Relaxed surfaces of ZnTc2Zr3 (P-3m1)

Miller indices refer to the conventional cell with roughly a = 4.7 Å, c = 5.7 Å. A slab's termination, or an adsorbate's site, needn't be the most stable one. Unless it was free, the lattice is the bulk crystal's, which may come from another functional.

A (0001) slab (12 Tc, 6 Zn and 18 Zr atoms), relaxed in r2SCAN:
36
Lattice="4.6494 0 0 0 8.053 0 0 0 32.1872" pbc="T T F"
Zn 0 8.011 7.79
Zr 2.325 1.426 8.604
Zr 0 5.254 8.572
Tc 2.325 6.731 9.379
Tc 0 2.654 9.492
Zr 2.325 4.041 10.336
Zr 0 8.025 10.401
Tc 2.325 1.339 11.341
Tc 0 5.36 11.305
Zr 0 2.688 12.235
Zr 2.325 6.704 12.205
Zn 2.325 4.036 13.203
Zn 0 8.039 13.263
Zr 2.325 1.346 14.246
Zr 0 5.364 14.258
Tc 0 2.682 15.099
Tc 2.325 6.713 15.091
Zr 0 0 16.102
Zr 2.325 4.026 16.085
Tc 2.325 1.345 17.088
Tc 0 5.367 17.097
Zr 0 2.681 17.941
Zr 2.325 6.715 17.93
Zn 2.325 4.04 18.924
Zn 0 8.044 18.984
Zr 2.325 1.339 19.952
Zr 0 5.375 19.982
Tc 0 2.687 20.846
Tc 2.325 6.72 20.882
Zr 2.325 4.054 21.786
Zr 0 8.039 21.851
Tc 2.325 1.372 22.696
Tc 0 5.348 22.808
Zr 0 2.601 23.583
Zr 2.325 6.826 23.615
Zn 2.325 4.068 24.397

A (0001) slab (6 Tc, 3 Zn and 9 Zr atoms), relaxed in r2SCAN with the first 8 atoms held:
18
Lattice="4.6494 0 0 -2.3247 4.0265 0 0 0 31.173" pbc="T T F"
Zr 0 2.684 12.215
Zn 0 0 13.229
Zr 2.325 1.342 14.243
Tc 0 2.684 15.098
Zr 0 0 16.094
Tc 2.325 1.342 17.09
Zr 0 2.684 17.944
Zn 0 0 18.958
Zn 0 0 7.754
Zr 2.325 1.342 8.53
Tc 0 2.684 9.316
Zr 0 0 10.385
Tc 2.325 1.342 11.294
Zr 2.325 1.342 19.959
Tc 0 2.684 20.844
Zr 0 0 21.829
Tc 2.325 1.342 22.658
Zr 0 2.684 23.522

A (10-10) slab (16 Tc, 8 Zn and 24 Zr atoms), relaxed in r2SCAN:
48
Lattice="5.7291 0 0 0 9.2988 0 0 0 31.106" pbc="T T F"
Zr 2.626 0 7.789
Zn 2.711 4.649 7.906
Zr 4.741 2.364 8.791
Zr 4.741 6.934 8.791
Tc 2.007 2.233 8.934
Tc 2.007 7.065 8.934
Zr 1.027 4.649 10.121
Zr 0.895 0 10.202
Tc 3.824 0 10.18
Tc 3.976 4.649 10.202
Zr 2.871 2.329 11.513
Zn 5.71 2.367 11.504
Zn 5.71 6.932 11.504
Zr 2.871 6.97 11.513
Tc 1.856 0 12.874
Zr 4.713 0 12.875
Tc 1.879 4.649 12.853
Zr 4.724 4.649 12.893
Zr 1.015 2.328 14.201
Tc 3.864 2.321 14.22
Zr 1.015 6.971 14.201
Tc 3.864 6.978 14.22
Zn 5.723 0 15.532
Zr 2.863 0 15.553
Zn 0.006 4.649 15.574
Zr 2.866 4.649 15.553
Tc 1.865 2.328 16.886
Zr 4.714 2.322 16.905
Tc 1.865 6.97 16.886
Zr 4.714 6.977 16.905
Zr 1.005 0 18.213
Zr 1.016 4.649 18.231
Tc 3.874 4.649 18.232
Tc 3.85 0 18.253
Zn 0.019 2.283 19.602
Zr 2.858 2.321 19.593
Zn 0.019 7.016 19.602
Zr 2.858 6.978 19.593
Tc 1.753 0 20.904
Tc 1.905 4.649 20.926
Zr 4.834 4.649 20.904
Zr 4.702 0 20.985
Tc 3.722 2.416 22.172
Tc 3.722 6.883 22.172
Zr 0.988 2.285 22.315
Zr 0.988 7.014 22.315
Zn 3.018 0 23.2
Zr 3.103 4.649 23.317

A (10-12) slab (10 Tc, 5 Zn and 15 Zr atoms), relaxed in r2SCAN:
30
Lattice="4.6494 0 0 0 9.883 0 0 0 24.4332" pbc="T T F"
Zr 2.325 1.624 7.529
Zn 0 3.345 7.608
Zr 2.325 5.103 7.606
Zr 2.325 8.223 7.55
Tc 0 6.615 7.688
Tc 0 0.05 7.786
Tc 2.325 3.33 9.756
Zn 2.325 0.027 9.883
Zr 0 1.699 9.91
Zr 0 5.011 9.872
Tc 2.325 6.665 9.906
Zr 0 8.27 9.876
Tc 0 0.037 12.222
Zr 2.325 1.701 12.217
Tc 0 3.365 12.211
Zr 2.325 4.954 12.153
Zn 0 6.642 12.217
Zr 2.325 8.331 12.28
Zr 0 1.702 14.523
Tc 2.325 6.619 14.527
Zn 2.325 3.374 14.55
Zr 0 5.014 14.557
Zr 0 8.274 14.561
Tc 2.325 0.071 14.677
Tc 0 3.351 16.647
Tc 0 6.67 16.745
Zn 0 0.056 16.826
Zr 2.325 8.181 16.827
Zr 2.325 1.777 16.904
Zr 2.325 5.061 16.883

A (11-20) slab (10 Tc, 5 Zn and 15 Zr atoms), relaxed in r2SCAN:
30
Lattice="5.7291 0 0 0 8.053 0 0 0 24.2988" pbc="T T F"
Zr 1.144 2.775 7.467
Zr 4.585 5.278 7.467
Zn 0 0 7.558
Zr 2.865 0 7.586
Tc 3.891 2.617 7.683
Tc 1.838 5.436 7.683
Tc 1.874 1.35 9.788
Zr 4.732 1.358 9.822
Zn 0 4.027 9.79
Zr 0.997 6.695 9.822
Tc 3.855 6.703 9.788
Zr 2.865 4.027 9.868
Zn 0 0 12.149
Zr 2.865 0 12.149
Zr 0.998 2.676 12.149
Tc 3.849 2.682 12.149
Tc 1.88 5.371 12.149
Zr 4.731 5.377 12.149
Zr 2.865 4.027 14.431
Tc 1.874 1.35 14.511
Zr 4.732 1.358 14.477
Zn 0 4.027 14.509
Zr 0.997 6.695 14.477
Tc 3.855 6.703 14.511
Tc 3.891 2.617 16.616
Tc 1.838 5.436 16.616
Zn 0 0 16.741
Zr 2.865 0 16.713
Zr 1.144 2.775 16.832
Zr 4.585 5.278 16.832

A (10-13) slab (24 Tc, 12 Zn and 36 Zr atoms), relaxed in r2SCAN:
72
Lattice="9.2988 0 0 2.3247 13.3692 0 0 0 25.3527" pbc="T T F"
Zn 9.299 0.314 7.675
Zr 2.454 1.722 7.974
Zr 6.848 1.726 7.971
Tc 9.298 3.148 8.206
Tc 4.65 3.31 8.283
Zr 2.265 4.839 8.363
Zr 7.039 4.841 8.363
Tc 4.65 6.5 8.9
Tc 9.298 6.487 8.925
Zr 2.349 8.073 8.912
Zr 6.958 8.081 8.912
Zn 4.662 9.743 9.28
Zn 9.293 9.693 9.292
Zr 2.324 11.445 9.536
Zr 6.98 11.52 9.459
Tc 4.634 13.038 9.797
Tc 9.317 13.038 9.796
Zr 4.651 1.233 10.102
Zr 9.3 1.272 10.126
Tc 2.33 2.893 10.419
Tc 6.971 2.894 10.42
Zr 4.65 4.492 10.657
Zr 9.3 4.471 10.654
Zn 2.321 6.117 10.947
Zn 6.979 6.116 10.947
Zr 4.652 7.742 11.296
Zr 9.296 7.734 11.31
Tc 2.324 9.318 11.42
Tc 6.975 9.344 11.394
Zr 4.661 10.991 11.782
Zr 9.289 10.993 11.776
Tc 6.977 12.573 12.042
Tc 2.324 12.556 12.069
Zr 2.327 0.799 12.343
Zr 6.973 0.8 12.345
Zn 4.648 2.453 12.642
Zn 9.3 2.457 12.711
Zr 2.322 4.111 13.009
Zr 6.976 4.11 13.008
Tc 4.65 5.723 13.283
Tc 9.296 5.706 13.311
Zr 2.313 7.288 13.571
Zr 6.984 7.287 13.577
Tc 4.65 8.961 13.932
Tc 9.298 8.935 13.958
Zr 6.977 10.545 14.043
Zr 2.322 10.538 14.057
Zn 4.653 12.163 14.406
Zn 9.293 12.163 14.406
Zr 4.649 0.439 14.699
Zr 9.298 0.419 14.696
Tc 2.319 2.017 14.934
Tc 6.977 2.016 14.933
Zr 4.649 3.638 15.227
Zr 9.297 3.678 15.251
Tc 2.34 5.241 15.556
Tc 6.956 5.241 15.557
Zr 4.65 6.834 15.817
Zr 9.293 6.759 15.894
Zn 2.312 8.536 16.073
Zn 6.98 8.586 16.06
Zr 4.625 10.206 16.441
Zr 9.315 10.199 16.44
Tc 6.975 11.792 16.428
Tc 2.324 11.78 16.453
Zr 2.384 0.071 16.99
Zr 6.91 0.069 16.99
Tc 9.298 1.6 17.069
Tc 4.651 1.762 17.147
Zr 2.195 3.188 17.379
Zr 7.1 3.184 17.382
Zn 4.65 4.596 17.677
